Relaxed structures from a DFT study of these cases:
- (cyclopentadienyl)tris(dimethylamido)hafnium adsorbed on a full inhibitor layer of methanethiol (bound by MeSH → CH3S* + ½ H2; 6.1 per nm²) on bare Cu(111)
- the reaction HfCp(NMe2)3 → C11H22HfN3* + H* (by C-H scission; HfCp(NMe2)3 = (cyclopentadienyl)tris(dimethylamido)hafnium) at a full inhibitor layer of methanethiol (bound by MeSH → CH3S* + ½ H2; 6.1 per nm²) on bare Cu(111)
- (cyclopentadienyl)tris(dimethylamido)hafnium adsorbed on a full inhibitor layer of methanethiol (bound by MeSH → CH3S* + ½ H2; 6.1 per nm²), less one molecule per cell, on bare Cu(111)
- the reaction HfCp(NMe2)3 → C11H22HfN3* + H* (by C-H scission; HfCp(NMe2)3 = (cyclopentadienyl)tris(dimethylamido)hafnium) at a full inhibitor layer of methanethiol (bound by MeSH → CH3S* + ½ H2; 6.1 per nm²), less one molecule per cell, on bare Cu(111)
- the reaction [CH3S]* + HfCp(NMe2)3 → NMe2* + [CH3S]Hf(C5H5)(NMe2)2 (HfCp(NMe2)3 = (cyclopentadienyl)tris(dimethylamido)hafnium) at a full inhibitor layer of methanethiol (bound by MeSH → CH3S* + ½ H2; 6.1 per nm²), less one molecule per cell, on bare Cu(111)
- the reaction HfCp(NMe2)3 → Hf(C5H5)(NMe2)2* + NMe2* (HfCp(NMe2)3 = (cyclopentadienyl)tris(dimethylamido)hafnium) at a full inhibitor layer of methanethiol (bound by MeSH → CH3S* + ½ H2; 6.1 per nm²), less one molecule per cell, on bare Cu(111)

They can include metastable forms and reference structures, such as a clean host or a free molecule. Learned potentials proposed many of the starting structures, and made any amorphous part.

A slab (C19Cu108H47HfN3S8), relaxed in r2SCAN+rVV10 with the first 54 atoms held:
186
Lattice="13.0813 0 0 -6.5407 11.3288 0 0 0 30" pbc="T T F"
Cu 2.907 0 6
Cu 7.267 0 6
Cu 11.628 0 6
Cu 0.727 1.259 6
Cu 5.087 1.259 6
Cu 9.448 1.259 6
Cu -1.454 2.518 6
Cu 2.907 2.518 6
Cu 7.267 2.518 6
Cu 0.727 3.776 6
Cu 5.087 3.776 6
Cu 9.448 3.776 6
Cu -1.454 5.035 6
Cu 2.907 5.035 6
Cu 7.267 5.035 6
Cu -3.634 6.294 6
Cu 0.727 6.294 6
Cu 5.087 6.294 6
Cu -1.454 7.553 6
Cu 2.907 7.553 6
Cu 7.267 7.553 6
Cu -3.634 8.811 6
Cu 0.727 8.811 6
Cu 5.087 8.811 6
Cu -5.814 10.07 6
Cu -1.453 10.07 6
Cu 2.907 10.07 6
Cu 1.454 0 8.056
Cu 5.814 0 8.056
Cu 10.174 0 8.056
Cu -0.727 1.259 8.056
Cu 3.634 1.259 8.056
Cu 7.994 1.259 8.056
Cu 1.454 2.518 8.056
Cu 5.814 2.518 8.056
Cu 10.174 2.518 8.056
Cu -0.727 3.776 8.056
Cu 3.634 3.776 8.056
Cu 7.994 3.776 8.056
Cu -2.907 5.035 8.056
Cu 1.454 5.035 8.056
Cu 5.814 5.035 8.056
Cu -0.727 6.294 8.056
Cu 3.634 6.294 8.056
Cu 7.994 6.294 8.056
Cu -2.907 7.553 8.056
Cu 1.454 7.553 8.056
Cu 5.814 7.553 8.056
Cu -5.087 8.811 8.056
Cu -0.727 8.811 8.056
Cu 3.634 8.811 8.056
Cu -2.907 10.07 8.056
Cu 1.454 10.07 8.056
Cu 5.814 10.07 8.056
Cu 2.173 6.286 10.036
Cu 0.009 0.004 10.112
Cu 4.353 0.002 10.116
Cu 2.167 1.231 10.115
Cu 6.533 1.254 10.137
Cu 10.89 1.253 10.069
Cu 0.006 2.508 10.088
Cu 4.354 2.517 10.08
Cu 8.699 2.5 10.091
Cu 2.162 3.78 10.099
Cu 6.526 3.781 10.139
Cu 10.885 3.79 10.121
Cu -0.014 5.019 10.14
Cu 4.361 5.024 10.142
Cu 8.698 5.013 10.124
Cu -2.165 6.285 10.078
Cu 6.529 6.277 10.091
Cu 4.365 7.53 10.133
Cu -4.356 7.552 10.08
Cu 0.003 7.556 10.127
Cu -2.165 8.788 10.109
Cu 2.169 8.807 10.129
Cu 6.521 8.822 10.115
Cu 4.345 10.047 10.074
Cu -4.366 10.054 10.084
Cu 0.008 10.07 10.082
Cu 2.176 11.312 10.148
Cu 9.512 1.219 12.127
Cu 2.857 2.513 12.062
Cu 11.62 2.506 12.066
Cu 2.874 5.039 12.132
Cu 0.749 6.286 12.119
Cu 9.446 6.292 12.064
Cu 2.875 7.5 12.11
Cu 7.297 7.563 12.062
Cu -3.579 8.773 12.118
Cu -1.433 10.054 12.088
Cu 5.079 11.324 12.057
Cu 7.247 0.024 12.186
Cu 0.681 1.246 12.232
Cu 5.048 1.225 12.161
Cu 7.224 2.55 12.163
Cu 0.683 3.792 12.197
Cu 5.042 3.763 12.197
Cu 9.443 3.766 12.172
Cu -1.497 5.019 12.22
Cu 7.296 5.08 12.233
Cu 5.095 6.297 12.211
Cu -1.444 7.535 12.192
Cu 0.704 8.797 12.198
Cu 5.112 8.792 12.175
Cu 2.929 10.056 12.191
Cu 7.214 10.083 12.154
Cu -3.645 11.299 12.165
H 2.148 6.262 13.106
S 8.694 2.45 13.907
S -4.473 10.035 13.93
S 4.534 2.406 14.01
S 0.792 2.585 14.094
S 6.136 5.668 14.141
S -1.525 6.323 14.128
S 4.02 9.334 14.066
S 0.549 10.091 14.072
H 9.141 6.134 14.474
H 11.478 2.298 14.553
H 7.291 7.793 14.649
H 5.581 11.141 14.582
H 3.431 6.583 14.747
H -1.709 10.81 14.692
H -3.341 7.754 14.88
C -3.128 6.687 14.951
H -1.464 9.062 14.953
C -1.011 10.05 15.039
H 6.508 1.442 15.065
C -0.741 2.695 15.092
C 4.709 10.703 15.075
H 10.476 0.132 15.206
H 2.808 0.631 15.224
C 6.651 7.091 15.183
H -0.913 3.745 15.329
H 3.429 4.795 15.259
C 5.716 2.116 15.386
C 8.92 3.485 15.406
H 9.915 3.926 15.392
H 8.158 4.266 15.395
C 3.012 5.792 15.362
C -4.336 11.079 15.437
H 5.749 7.618 15.498
H 0.584 7.344 15.557
H 2.19 8.084 15.622
H 1.201 0.054 15.731
H 6.135 3.079 15.677
H -0.595 2.118 16.008
H 2.94 2.775 16.034
H -3.068 6.392 16
H 5.005 10.293 16.043
H 7.184 6.698 16.051
C 1.51 7.404 16.139
H -0.743 10.25 16.079
H 5.153 1.682 16.213
N 2.081 6.049 16.224
H -3.878 10.47 16.218
H 8.797 2.841 16.277
H -1.755 5.149 16.905
C 2.903 2.91 17.108
H 1.286 7.781 17.138
H -0.498 6.273 17.395
H 4.608 4.289 17.509
H 1.146 1.686 17.673
C -1.136 5.453 17.756
H 11.241 2.899 17.881
C 3.773 3.717 17.889
C 1.953 2.334 17.975
Hf 1.576 4.835 18.013
N -0.349 4.337 18.256
H -1.788 5.875 18.535
H 3.736 6.677 18.615
C -1.197 3.257 18.697
H -0.603 2.42 19.059
C 3.35 3.643 19.237
H 2.939 8.134 19.206
C 2.213 2.796 19.289
N 1.766 6.38 19.31
C 3.049 7.054 19.379
H -1.857 3.586 19.511
H 3.799 4.152 20.076
H 1.647 2.554 20.177
H 0.652 7.951 20.171
H -0.1 6.346 20.259
C 0.849 6.879 20.311
H 3.531 6.922 20.359
H 1.254 6.755 21.326

A slab (C8Cu108H24S8), relaxed in r2SCAN+rVV10 with the first 54 atoms held:
148
Lattice="13.0813 0 0 -6.5407 11.3288 0 0 0 25" pbc="T T F"
Cu 2.907 0 6
Cu 7.267 0 6
Cu 11.628 0 6
Cu 0.727 1.259 6
Cu 5.087 1.259 6
Cu 9.448 1.259 6
Cu -1.454 2.518 6
Cu 2.907 2.518 6
Cu 7.267 2.518 6
Cu 0.727 3.776 6
Cu 5.087 3.776 6
Cu 9.448 3.776 6
Cu -1.454 5.035 6
Cu 2.907 5.035 6
Cu 7.267 5.035 6
Cu -3.634 6.294 6
Cu 0.727 6.294 6
Cu 5.087 6.294 6
Cu -1.454 7.553 6
Cu 2.907 7.553 6
Cu 7.267 7.553 6
Cu -3.634 8.811 6
Cu 0.727 8.811 6
Cu 5.087 8.811 6
Cu -5.814 10.07 6
Cu -1.453 10.07 6
Cu 2.907 10.07 6
Cu 1.454 0 8.056
Cu 5.814 0 8.056
Cu 10.174 0 8.056
Cu -0.727 1.259 8.056
Cu 3.634 1.259 8.056
Cu 7.994 1.259 8.056
Cu 1.454 2.518 8.056
Cu 5.814 2.518 8.056
Cu 10.174 2.518 8.056
Cu -0.727 3.776 8.056
Cu 3.634 3.776 8.056
Cu 7.994 3.776 8.056
Cu -2.907 5.035 8.056
Cu 1.454 5.035 8.056
Cu 5.814 5.035 8.056
Cu -0.727 6.294 8.056
Cu 3.634 6.294 8.056
Cu 7.994 6.294 8.056
Cu -2.907 7.553 8.056
Cu 1.454 7.553 8.056
Cu 5.814 7.553 8.056
Cu -5.087 8.811 8.056
Cu -0.727 8.811 8.056
Cu 3.634 8.811 8.056
Cu -2.907 10.07 8.056
Cu 1.454 10.07 8.056
Cu 5.814 10.07 8.056
Cu 8.719 0.003 10.136
Cu 6.537 1.246 10.125
Cu 10.89 1.243 10.122
Cu 2.171 1.257 10.129
Cu 0.002 2.508 10.087
Cu 4.35 2.49 10.083
Cu 8.707 2.491 10.08
Cu 2.158 3.758 10.118
Cu 6.537 3.762 10.139
Cu 10.892 3.78 10.111
Cu -0.016 5.028 10.143
Cu 4.351 5.013 10.075
Cu 8.684 5.013 10.099
Cu -2.187 6.287 10.07
Cu 2.151 6.285 10.084
Cu 6.535 6.284 10.089
Cu -0.006 7.548 10.087
Cu 8.697 7.547 10.089
Cu 4.371 7.556 10.088
Cu -2.18 8.797 10.125
Cu 2.181 8.812 10.094
Cu 6.533 8.808 10.149
Cu -4.364 10.063 10.09
Cu -0.007 10.058 10.093
Cu 4.371 10.063 10.083
Cu -2.188 11.321 10.122
Cu 6.535 11.325 10.139
Cu 2.901 0.03 12.138
Cu -1.453 2.532 12.094
Cu 5.04 3.78 12.108
Cu 9.415 3.763 12.099
Cu 2.895 5.063 12.099
Cu 5.049 6.263 12.091
Cu 9.426 6.255 12.06
Cu -1.441 7.509 12.137
Cu 2.919 7.518 12.095
Cu -3.615 8.71 12.114
Cu 0.8 8.756 12.117
Cu 2.935 10.05 12.115
Cu 11.588 0.022 12.175
Cu 0.681 1.248 12.188
Cu 5.128 1.265 12.167
Cu 9.476 1.287 12.211
Cu 7.251 2.547 12.18
Cu 2.901 2.58 12.164
Cu 0.697 3.818 12.198
Cu -1.551 4.993 12.19
Cu 7.206 5.013 12.222
Cu 0.775 6.313 12.184
Cu 7.236 7.547 12.176
Cu 5.045 8.75 12.185
Cu -1.487 10.041 12.152
Cu 7.263 10.055 12.168
Cu 0.754 11.308 12.164
S -4.31 10.106 13.872
S -0.072 10.085 13.89
S 4.098 2.044 14.007
S 0.618 2.525 14.048
S -0.832 6.18 13.963
S 4.847 10.057 14.02
S 8.362 2.01 14.067
S 7.338 6.332 14.067
H 5.648 3.875 14.55
H 11.355 1.993 14.565
H 9.636 4.054 14.602
H 4.946 6.406 14.625
H 2.776 9.092 14.88
H -2.934 6.843 14.999
H 2.771 10.873 15.002
C -0.914 2.538 15.05
C 4.828 3.361 15.057
C 8.955 3.384 15.132
C 5.879 6.642 15.141
H -1.718 8.144 15.084
C 3.373 9.971 15.12
H -1.201 3.575 15.22
C -1.885 7.072 15.186
H 4.04 4.069 15.312
H 5.882 7.697 15.41
H -5.967 10.879 15.443
H 6.468 0.534 15.515
H 8.089 3.955 15.461
C -4.879 10.827 15.46
C -0.565 10.892 15.461
H -1.647 11.011 15.464
H 2.098 0.492 15.551
H -0.674 2.054 15.998
H 5.207 2.879 15.959
H 9.466 2.938 15.985
H 5.978 6.019 16.031
H 3.75 9.903 16.14
H -1.587 6.729 16.177
H -4.535 10.168 16.256
H -0.238 10.246 16.275

A slab (C19Cu108H47HfN3S8), relaxed in r2SCAN+rVV10 with the first 54 atoms held:
186
Lattice="13.0813 0 0 -6.5407 11.3288 0 0 0 30" pbc="T T F"
Cu 2.907 0 6
Cu 7.267 0 6
Cu 11.628 0 6
Cu 0.727 1.259 6
Cu 5.087 1.259 6
Cu 9.448 1.259 6
Cu -1.454 2.518 6
Cu 2.907 2.518 6
Cu 7.267 2.518 6
Cu 0.727 3.776 6
Cu 5.087 3.776 6
Cu 9.448 3.776 6
Cu -1.454 5.035 6
Cu 2.907 5.035 6
Cu 7.267 5.035 6
Cu -3.634 6.294 6
Cu 0.727 6.294 6
Cu 5.087 6.294 6
Cu -1.454 7.553 6
Cu 2.907 7.553 6
Cu 7.267 7.553 6
Cu -3.634 8.811 6
Cu 0.727 8.811 6
Cu 5.087 8.811 6
Cu -5.814 10.07 6
Cu -1.453 10.07 6
Cu 2.907 10.07 6
Cu 1.454 0 8.056
Cu 5.814 0 8.056
Cu 10.174 0 8.056
Cu -0.727 1.259 8.056
Cu 3.634 1.259 8.056
Cu 7.994 1.259 8.056
Cu 1.454 2.518 8.056
Cu 5.814 2.518 8.056
Cu 10.174 2.518 8.056
Cu -0.727 3.776 8.056
Cu 3.634 3.776 8.056
Cu 7.994 3.776 8.056
Cu -2.907 5.035 8.056
Cu 1.454 5.035 8.056
Cu 5.814 5.035 8.056
Cu -0.727 6.294 8.056
Cu 3.634 6.294 8.056
Cu 7.994 6.294 8.056
Cu -2.907 7.553 8.056
Cu 1.454 7.553 8.056
Cu 5.814 7.553 8.056
Cu -5.087 8.811 8.056
Cu -0.727 8.811 8.056
Cu 3.634 8.811 8.056
Cu -2.907 10.07 8.056
Cu 1.454 10.07 8.056
Cu 5.814 10.07 8.056
Cu -0.001 0.004 10.124
Cu 6.528 1.258 10.125
Cu 10.909 1.252 10.111
Cu 0.01 2.522 10.081
Cu 4.331 2.498 10.077
Cu 8.714 2.513 10.097
Cu 6.523 3.766 10.128
Cu 10.881 3.766 10.108
Cu -0.006 4.987 10.073
Cu 4.304 5.012 10.126
Cu 8.696 5.025 10.13
Cu 2.188 6.249 10.081
Cu -2.186 6.264 10.099
Cu 6.532 6.278 10.084
Cu 8.71 7.543 10.091
Cu 0.003 7.55 10.057
Cu 4.373 7.558 10.093
Cu -2.171 8.8 10.099
Cu 2.163 8.803 10.088
Cu 6.536 8.808 10.144
Cu -4.364 10.055 10.092
Cu 0.002 10.067 10.082
Cu 4.373 10.067 10.081
Cu -2.192 11.303 10.117
Cu 2.167 11.326 10.103
Cu 2.182 1.253 10.154
Cu 2.155 3.777 10.239
Cu 0.716 6.283 11.988
Cu 2.899 7.542 12.046
Cu 5.093 1.227 12.121
Cu 9.466 1.192 12.102
Cu 0.726 1.316 12.148
Cu 11.613 2.521 12.099
Cu 5.026 3.772 12.1
Cu -1.387 5.02 12.149
Cu -3.575 6.288 12.137
Cu 5.041 6.274 12.089
Cu -1.417 7.478 12.112
Cu 7.266 7.546 12.143
Cu -3.534 8.747 12.108
Cu -1.389 10.013 12.14
Cu 2.904 10.037 12.079
Cu 7.251 10.075 12.141
Cu 7.27 0.017 12.163
Cu 2.918 2.542 12.202
Cu 7.237 2.527 12.181
Cu 9.474 3.82 12.17
Cu 7.161 5.001 12.187
Cu 0.733 8.731 12.159
Cu 5.034 8.754 12.207
Cu -3.632 11.262 12.206
Cu 5.07 11.324 12.17
Cu 2.872 5.078 12.43
S 0.016 2.848 13.744
S 8.772 2.526 13.89
S -4.508 9.962 13.943
S 3.998 1.648 14.016
Cu 0.553 5.01 14.002
S 7.74 6.255 13.958
S 0.238 10.005 13.978
H 2.235 7.561 14.109
S 5.006 10.099 14.068
N 2.467 5.467 14.344
H 5.662 3.308 14.726
H -2.51 4.998 14.783
C 2.639 6.831 14.825
H 5.753 7.327 14.875
H -1.709 8.923 14.95
H 3.024 11.283 14.861
H -2.83 6.712 15.033
H 3.696 7.074 15.01
H 2.821 9.527 15.01
H 1.474 0.709 15.069
H 12.074 1.167 15.133
C 5.282 2.361 15.113
H 2.765 3.539 15.138
C 3.525 10.35 15.122
H -1.812 10.701 15.073
H 6.094 1.636 15.151
C -1.155 9.835 15.164
C -0.779 2.225 15.264
C 6.691 6.963 15.289
H 11.382 2.786 15.418
C 2.897 4.583 15.419
C -4.867 11.02 15.396
H 8.024 4.148 15.507
C -2.365 5.831 15.474
C 8.472 3.156 15.588
H 3.956 4.749 15.669
S -0.578 6.14 15.67
H 7.238 7.804 15.72
H 2.087 6.979 15.766
H -5.737 10.594 15.897
H 6.509 6.195 16.043
H -3.994 11.011 16.05
H -0.096 2.372 16.101
H 4.848 2.502 16.105
H 7.811 2.466 16.109
H 9.425 3.217 16.113
H -0.719 9.774 16.162
H 3.881 10.394 16.153
H 2.312 4.781 16.335
H -2.85 5.603 16.426
H -2.964 7.905 17.066
H 2.682 8.494 17.221
H -1.521 3.631 17.539
H -2.783 9.588 17.546
H 1.018 8.98 17.55
C -2.725 8.553 17.912
H 3.535 6.432 18.01
C 1.885 8.468 17.973
Hf -0.371 6.548 18.109
N 1.566 7.09 18.336
C -1.231 4.189 18.415
N -1.409 8.264 18.443
H 0.92 3.666 18.63
H -3.512 8.431 18.673
C 2.762 6.415 18.791
H 2.232 9.038 18.848
C 0.058 4.207 18.995
H 9.976 5.258 18.975
H 2.561 5.372 19.034
C -2.064 5.044 19.172
H -1.031 10.198 19.203
C -1.078 9.151 19.538
H 3.185 6.905 19.68
H -0.105 8.897 19.968
C 0.022 5.077 20.111
C -1.289 5.594 20.223
H -1.825 9.1 20.346
H 0.852 5.318 20.758
H -1.635 6.298 20.964

A slab (C19Cu108H47HfN3S8), relaxed in r2SCAN+rVV10 with the first 54 atoms held:
186
Lattice="13.0813 0 0 -6.5407 11.3288 0 0 0 30" pbc="T T F"
Cu 2.907 0 6
Cu 7.267 0 6
Cu 11.628 0 6
Cu 0.727 1.259 6
Cu 5.087 1.259 6
Cu 9.448 1.259 6
Cu -1.454 2.518 6
Cu 2.907 2.518 6
Cu 7.267 2.518 6
Cu 0.727 3.776 6
Cu 5.087 3.776 6
Cu 9.448 3.776 6
Cu -1.454 5.035 6
Cu 2.907 5.035 6
Cu 7.267 5.035 6
Cu -3.634 6.294 6
Cu 0.727 6.294 6
Cu 5.087 6.294 6
Cu -1.454 7.553 6
Cu 2.907 7.553 6
Cu 7.267 7.553 6
Cu -3.634 8.811 6
Cu 0.727 8.811 6
Cu 5.087 8.811 6
Cu -5.814 10.07 6
Cu -1.453 10.07 6
Cu 2.907 10.07 6
Cu 1.454 0 8.056
Cu 5.814 0 8.056
Cu 10.174 0 8.056
Cu -0.727 1.259 8.056
Cu 3.634 1.259 8.056
Cu 7.994 1.259 8.056
Cu 1.454 2.518 8.056
Cu 5.814 2.518 8.056
Cu 10.174 2.518 8.056
Cu -0.727 3.776 8.056
Cu 3.634 3.776 8.056
Cu 7.994 3.776 8.056
Cu -2.907 5.035 8.056
Cu 1.454 5.035 8.056
Cu 5.814 5.035 8.056
Cu -0.727 6.294 8.056
Cu 3.634 6.294 8.056
Cu 7.994 6.294 8.056
Cu -2.907 7.553 8.056
Cu 1.454 7.553 8.056
Cu 5.814 7.553 8.056
Cu -5.087 8.811 8.056
Cu -0.727 8.811 8.056
Cu 3.634 8.811 8.056
Cu -2.907 10.07 8.056
Cu 1.454 10.07 8.056
Cu 5.814 10.07 8.056
Cu -0.008 7.54 10.048
Cu 8.72 0.014 10.118
Cu 2.172 1.255 10.12
Cu 6.545 1.254 10.109
Cu 10.909 1.25 10.137
Cu 0.013 2.508 10.08
Cu 4.335 2.492 10.09
Cu 8.701 2.503 10.084
Cu 10.889 3.748 10.092
Cu -0.013 4.982 10.083
Cu 4.303 4.995 10.146
Cu 8.676 5.01 10.097
Cu 2.178 6.246 10.093
Cu -2.192 6.264 10.064
Cu 6.522 6.276 10.091
Cu 8.694 7.535 10.089
Cu 4.368 7.559 10.085
Cu -2.18 8.804 10.096
Cu 2.168 8.808 10.074
Cu -4.362 10.054 10.084
Cu -0.004 10.067 10.083
Cu 4.371 10.068 10.08
Cu -2.176 11.312 10.114
Cu 6.542 11.315 10.128
Cu 2.142 3.786 10.179
Cu 6.51 3.769 10.163
Cu 6.539 8.805 10.156
Cu 0.665 6.272 12.015
Cu 2.889 7.551 12.043
Cu 2.936 0.015 12.135
Cu 5.142 1.221 12.119
Cu 0.722 1.263 12.146
Cu -1.413 2.571 12.125
Cu 2.842 2.554 12.127
Cu 9.453 3.774 12.097
Cu -1.457 5.023 12.124
Cu -3.604 6.243 12.07
Cu 5.028 6.27 12.075
Cu -1.449 7.478 12.088
Cu -3.587 8.709 12.094
Cu 0.728 8.725 12.084
Cu 2.902 10.048 12.072
Cu 9.503 1.268 12.175
Cu 7.278 2.548 12.192
Cu 5.013 3.781 12.189
Cu 7.22 5.023 12.221
Cu 7.252 7.537 12.176
Cu 5.042 8.75 12.197
Cu -1.44 9.998 12.162
Cu -5.784 10.055 12.179
Cu 0.753 11.315 12.158
Cu 5.068 11.314 12.176
Cu 2.807 5.095 12.421
S 0.071 2.631 13.843
S 4.433 2.351 13.908
S -4.272 10.134 13.903
S 0.001 10.097 13.947
S 8.49 1.999 14.047
Cu 0.283 4.895 13.957
S 7.439 6.322 14.073
H 1.844 7.551 14.067
S 5.064 10.04 14.058
N 2.184 5.471 14.301
H -2.818 6.736 14.542
H 10.038 3.827 14.612
H 5.076 6.042 14.587
H 2.721 9.561 14.633
H -1.378 7.768 14.734
H 11.332 1.391 14.848
C 2.257 6.843 14.797
H 4.877 0.167 15.019
H 3.288 7.146 15.027
C 9.161 3.367 15.069
H 5.928 3.834 15.135
C 5.921 6.526 15.08
C 3.55 10.09 15.099
H 1.902 0.837 15.168
C -0.911 1.965 15.236
H 2.521 3.574 15.175
H 8.393 4.128 15.198
C -2.035 7.053 15.234
H 5.717 7.592 15.191
C 5.476 2.865 15.335
C -1.036 10.669 15.348
H 3.251 11.127 15.257
C 2.62 4.632 15.412
C -4.658 11.103 15.412
H 6.259 2.12 15.46
H 3.667 4.836 15.679
S -1.078 5.575 15.712
H 1.661 6.948 15.717
H -1.666 9.841 15.672
H -1.271 2.819 15.808
H -5.644 10.795 15.758
H -0.284 1.327 15.854
H 9.442 2.94 16.034
H 6.09 6.067 16.056
H -2.499 7.5 16.113
H 3.798 9.617 16.051
H 4.833 2.909 16.215
H -3.9 10.874 16.161
H -0.368 10.983 16.151
H 2.018 4.86 16.305
H 1.178 8.784 16.746
H 0.674 3.161 17.115
H -0.511 8.421 17.086
C 0.468 8.568 17.556
H 8.89 6.788 17.826
H 9.728 5.245 17.946
C 0.396 3.598 18.062
Hf -0.535 5.96 18.116
H 2.938 7.674 18.111
H -1.764 3.076 18.234
H 0.39 9.463 18.191
N 0.862 7.4 18.333
C -3.51 6.2 18.458
C -0.892 3.554 18.655
H 2.286 4.545 18.735
N -2.252 6.894 18.661
H -3.074 8.838 18.72
C 1.247 4.323 18.921
C 2.177 7.579 18.9
C -2.45 8.163 19.326
H 9.055 6 19.409
H 2.447 6.736 19.534
H 2.224 8.492 19.508
H -1.495 8.655 19.51
C -0.836 4.259 19.88
C 0.487 4.745 20.038
H -2.958 8.037 20.294
H -1.658 4.417 20.562
H 0.847 5.337 20.867

A slab (C8Cu108H24S8), relaxed in r2SCAN+rVV10 with the first 54 atoms held:
148
Lattice="13.0813 0 0 -6.5407 11.3288 0 0 0 25" pbc="T T F"
Cu 2.907 0 6
Cu 7.267 0 6
Cu 11.628 0 6
Cu 0.727 1.259 6
Cu 5.087 1.259 6
Cu 9.448 1.259 6
Cu -1.454 2.518 6
Cu 2.907 2.518 6
Cu 7.267 2.518 6
Cu 0.727 3.776 6
Cu 5.087 3.776 6
Cu 9.448 3.776 6
Cu -1.454 5.035 6
Cu 2.907 5.035 6
Cu 7.267 5.035 6
Cu -3.634 6.294 6
Cu 0.727 6.294 6
Cu 5.087 6.294 6
Cu -1.454 7.553 6
Cu 2.907 7.553 6
Cu 7.267 7.553 6
Cu -3.634 8.811 6
Cu 0.727 8.811 6
Cu 5.087 8.811 6
Cu -5.814 10.07 6
Cu -1.453 10.07 6
Cu 2.907 10.07 6
Cu 1.454 0 8.056
Cu 5.814 0 8.056
Cu 10.174 0 8.056
Cu -0.727 1.259 8.056
Cu 3.634 1.259 8.056
Cu 7.994 1.259 8.056
Cu 1.454 2.518 8.056
Cu 5.814 2.518 8.056
Cu 10.174 2.518 8.056
Cu -0.727 3.776 8.056
Cu 3.634 3.776 8.056
Cu 7.994 3.776 8.056
Cu -2.907 5.035 8.056
Cu 1.454 5.035 8.056
Cu 5.814 5.035 8.056
Cu -0.727 6.294 8.056
Cu 3.634 6.294 8.056
Cu 7.994 6.294 8.056
Cu -2.907 7.553 8.056
Cu 1.454 7.553 8.056
Cu 5.814 7.553 8.056
Cu -5.087 8.811 8.056
Cu -0.727 8.811 8.056
Cu 3.634 8.811 8.056
Cu -2.907 10.07 8.056
Cu 1.454 10.07 8.056
Cu 5.814 10.07 8.056
Cu 8.72 0.009 10.13
Cu 10.884 1.239 10.134
Cu 2.172 1.25 10.13
Cu 6.539 1.26 10.114
Cu 0.006 2.497 10.091
Cu 4.347 2.49 10.079
Cu 8.707 2.505 10.09
Cu 2.166 3.769 10.145
Cu 6.532 3.768 10.14
Cu 10.89 3.76 10.078
Cu 0 5.004 10.096
Cu 4.332 5.011 10.103
Cu 8.69 5.029 10.11
Cu -2.2 6.288 10.07
Cu 2.181 6.28 10.087
Cu 6.534 6.29 10.076
Cu 0.002 7.541 10.076
Cu 8.706 7.549 10.096
Cu 4.342 7.558 10.117
Cu -2.183 8.814 10.099
Cu 2.171 8.796 10.132
Cu 6.527 8.806 10.142
Cu -4.367 10.056 10.093
Cu 0.006 10.064 10.081
Cu 4.363 10.062 10.084
Cu -2.18 11.322 10.128
Cu 6.529 11.326 10.137
Cu 2.934 0.009 12.146
Cu 7.276 0.01 12.136
Cu -1.467 2.545 12.091
Cu 5.05 3.765 12.122
Cu 9.463 3.787 12.098
Cu -1.482 5.035 12.103
Cu -3.596 6.269 12.13
Cu 0.694 6.257 12.089
Cu 5.078 6.267 12.063
Cu -1.448 7.49 12.095
Cu 7.254 7.554 12.148
Cu -3.568 8.73 12.129
Cu 0.7 8.72 12.144
Cu -1.426 10.032 12.147
Cu 2.906 10.065 12.105
Cu 11.576 0.025 12.184
Cu 0.688 1.255 12.198
Cu 5.139 1.263 12.156
Cu 9.467 1.291 12.232
Cu 2.903 2.551 12.161
Cu 7.275 2.559 12.185
Cu 0.659 3.798 12.201
Cu 2.869 5.027 12.205
Cu 7.213 5.011 12.194
Cu 2.864 7.553 12.196
Cu 5.04 8.759 12.187
Cu 7.25 10.067 12.151
S 0.103 10.025 13.914
S -4.369 10.112 13.861
S 4.183 2.116 14
S 7.678 6.304 13.975
S 4.961 10.053 14.033
S 8.331 1.962 14.093
S 0.65 2.541 14.074
S 2.755 6.299 14.079
H 11.369 2.023 14.519
H 5.895 3.755 14.624
H 9.638 3.992 14.608
H 0.579 7.138 14.799
H 0.678 5.351 14.903
H 5.419 6.585 14.875
H 2.933 9.071 14.946
H 2.858 10.859 14.973
C -0.899 2.519 15.051
C 4.969 3.388 15.069
C 1.207 6.288 15.072
C 3.492 9.987 15.135
C 8.977 3.314 15.151
H 4.264 4.208 15.205
C 6.428 6.766 15.241
H -1.789 9.269 15.232
H -1.673 11.053 15.187
H -1.181 3.543 15.29
C -1.115 10.122 15.287
H 2.025 0.604 15.432
H 8.128 3.881 15.531
H 6.55 7.827 15.458
C -4.769 10.874 15.477
H -5.837 10.739 15.65
H -0.689 1.968 15.97
H 5.187 2.905 16.022
H 9.516 2.851 15.977
H 6.621 6.169 16.134
H 1.502 6.366 16.119
H 3.874 9.986 16.157
H -0.547 10.111 16.217
H -4.183 10.361 16.238
